Relaxed structures from a DFT study of CH3CCH adsorbed on Al/Ir-terminated IrAl(110)

They can include metastable forms and reference structures, such as a clean host or a free molecule. Learned potentials proposed many of the starting structures, and made any amorphous part.

A slab (Al32C3H4Ir32), relaxed in rev-vdW-DF2 with the first 32 atoms held:
71
Lattice="10.4141 0 0 -3.4714 9.8185 0 0 0 22.5" pbc="T T F"
Ir 0.868 1.227 6
Al 3.471 1.227 6
Ir 6.075 1.227 6
Al 8.678 1.227 6
Al 0 3.682 6
Ir 2.603 3.682 6
Al 5.207 3.682 6
Ir 7.81 3.682 6
Ir -0.868 6.136 6
Al 1.736 6.136 6
Ir 4.339 6.136 6
Al 6.943 6.136 6
Al -1.736 8.591 6
Ir 0.868 8.591 6
Al 3.471 8.591 6
Ir 6.075 8.591 6
Al 0 0 8.126
Ir 2.603 0 8.126
Al 5.207 0 8.126
Ir 7.81 0 8.126
Ir -0.868 2.455 8.126
Al 1.736 2.455 8.126
Ir 4.339 2.455 8.126
Al 6.943 2.455 8.126
Al -1.736 4.909 8.126
Ir 0.868 4.909 8.126
Al 3.471 4.909 8.126
Ir 6.075 4.909 8.126
Ir -2.603 7.364 8.126
Al 0 7.364 8.126
Ir 2.603 7.364 8.126
Al 5.207 7.364 8.126
Ir 0.901 1.204 10.223
Ir 6.08 1.234 10.198
Ir 2.602 3.682 10.203
Ir 7.81 3.682 10.201
Ir -0.873 6.13 10.197
Ir 4.304 6.161 10.221
Ir 0.868 8.591 10.218
Ir 6.074 8.592 10.203
Al 3.478 1.232 10.279
Al 8.694 1.235 10.261
Al -0.002 3.665 10.261
Al 5.208 3.7 10.261
Al 1.728 6.134 10.283
Al 6.926 6.129 10.261
Al -1.738 8.583 10.279
Al 3.472 8.599 10.283
Ir 7.841 0.035 12.27
Ir -0.862 2.451 12.277
Ir 4.36 2.496 12.267
Ir 0.845 4.869 12.27
Ir 6.067 4.914 12.277
Ir 7.777 7.33 12.267
Ir 2.583 7.378 12.329
Ir -0.849 9.804 12.316
Al 0.019 0 12.516
Al 5.274 0.097 12.469
Al 1.742 2.437 12.516
Al 6.964 2.486 12.549
Al 3.463 4.927 12.512
Al 8.656 4.879 12.55
Al -0.07 7.269 12.468
Al 5.187 7.365 12.513
C 1.457 8.173 13.94
C 0.31 8.985 13.883
H -0.101 9.275 14.86
C 1.997 7.789 15.297
H 2.009 6.694 15.403
H 3.037 8.132 15.402
H 1.392 8.22 16.113

A slab (Al32C3H4Ir32), relaxed in rev-vdW-DF2 with the first 32 atoms held:
71
Lattice="10.4141 0 0 -3.4714 9.8185 0 0 0 22.5" pbc="T T F"
Ir 0.868 1.227 6
Al 3.471 1.227 6
Ir 6.075 1.227 6
Al 8.678 1.227 6
Al 0 3.682 6
Ir 2.603 3.682 6
Al 5.207 3.682 6
Ir 7.81 3.682 6
Ir -0.868 6.136 6
Al 1.736 6.136 6
Ir 4.339 6.136 6
Al 6.943 6.136 6
Al -1.736 8.591 6
Ir 0.868 8.591 6
Al 3.471 8.591 6
Ir 6.075 8.591 6
Al 0 0 8.126
Ir 2.603 0 8.126
Al 5.207 0 8.126
Ir 7.81 0 8.126
Ir -0.868 2.455 8.126
Al 1.736 2.455 8.126
Ir 4.339 2.455 8.126
Al 6.943 2.455 8.126
Al -1.736 4.909 8.126
Ir 0.868 4.909 8.126
Al 3.471 4.909 8.126
Ir 6.075 4.909 8.126
Ir -2.603 7.364 8.126
Al 0 7.364 8.126
Ir 2.603 7.364 8.126
Al 5.207 7.364 8.126
Ir 0.869 1.222 10.198
Ir 6.063 1.247 10.22
Ir 2.616 3.656 10.211
Ir 7.786 3.688 10.22
Ir -0.868 6.138 10.195
Ir 4.369 6.133 10.21
Ir 0.865 8.591 10.194
Ir 6.081 8.592 10.198
Al 3.465 1.217 10.288
Al 8.68 1.226 10.28
Al 0 3.678 10.253
Al 5.2 3.689 10.293
Al 1.745 6.13 10.275
Al 6.951 6.149 10.287
Al -1.736 8.591 10.261
Al 3.474 8.591 10.252
Ir -0.862 2.486 12.268
Ir 0.837 4.901 12.269
Ir -2.588 7.392 12.283
Ir 2.6 7.397 12.268
Ir -0.889 9.795 12.283
Ir 4.313 9.795 12.268
Ir 4.309 2.539 12.355
Ir 5.986 4.915 12.367
Al 5.179 0.016 12.464
Al 10.384 0.022 12.515
Al 1.731 2.444 12.533
Al 8.652 4.927 12.457
Al 3.398 4.965 12.493
Al 0.011 7.356 12.521
Al 5.214 7.369 12.535
Al 7.005 2.402 12.568
C 5.451 2.7 14.112
C 6.177 3.861 14.165
H 5.344 2.046 14.99
H 7.96 4.499 15.207
C 6.879 4.367 15.391
H 6.488 5.359 15.664
H 6.753 3.678 16.242

A slab (Al32C3H4Ir32), relaxed in rev-vdW-DF2 with the first 32 atoms held:
71
Lattice="10.4141 0 0 -3.4714 9.8185 0 0 0 22.5" pbc="T T F"
Ir 0.868 1.227 6
Al 3.471 1.227 6
Ir 6.075 1.227 6
Al 8.678 1.227 6
Al 0 3.682 6
Ir 2.603 3.682 6
Al 5.207 3.682 6
Ir 7.81 3.682 6
Ir -0.868 6.136 6
Al 1.736 6.136 6
Ir 4.339 6.136 6
Al 6.943 6.136 6
Al -1.736 8.591 6
Ir 0.868 8.591 6
Al 3.471 8.591 6
Ir 6.075 8.591 6
Al 0 0 8.126
Ir 2.603 0 8.126
Al 5.207 0 8.126
Ir 7.81 0 8.126
Ir -0.868 2.455 8.126
Al 1.736 2.455 8.126
Ir 4.339 2.455 8.126
Al 6.943 2.455 8.126
Al -1.736 4.909 8.126
Ir 0.868 4.909 8.126
Al 3.471 4.909 8.126
Ir 6.075 4.909 8.126
Ir -2.603 7.364 8.126
Al 0 7.364 8.126
Ir 2.603 7.364 8.126
Al 5.207 7.364 8.126
Ir 0.9 1.213 10.23
Ir 6.067 1.233 10.199
Al 0.001 3.681 10.242
Ir 2.613 3.675 10.198
Ir 7.802 3.688 10.198
Ir -0.898 6.147 10.227
Ir 4.349 6.13 10.198
Al -1.735 8.59 10.248
Ir 0.848 8.616 10.227
Al 3.473 8.59 10.242
Ir 6.099 8.565 10.231
Al 3.482 1.24 10.301
Al 8.668 1.235 10.281
Al 5.207 3.681 10.261
Al 1.748 6.128 10.281
Al 6.934 6.122 10.301
Ir -0.849 2.508 12.267
Ir 4.364 2.489 12.299
Ir 0.85 4.857 12.268
Ir 6.05 4.874 12.298
Ir 2.646 7.398 12.268
Ir 4.295 9.782 12.268
Al 10.269 0.103 12.415
Al 0.136 7.267 12.413
Ir -2.534 7.437 12.38
Ir -0.914 9.729 12.38
Al 5.194 0.02 12.512
Al 1.762 2.443 12.511
Al 6.975 2.432 12.527
Al 3.44 4.931 12.527
Al 8.655 4.915 12.512
Al 5.226 7.343 12.511
C -1.18 8.202 13.939
C -2.32 9.003 13.863
H -2.849 9.376 14.752
H 0.362 7.114 15.061
C -0.527 7.742 15.221
H -1.253 7.154 15.805
H -0.218 8.623 15.806
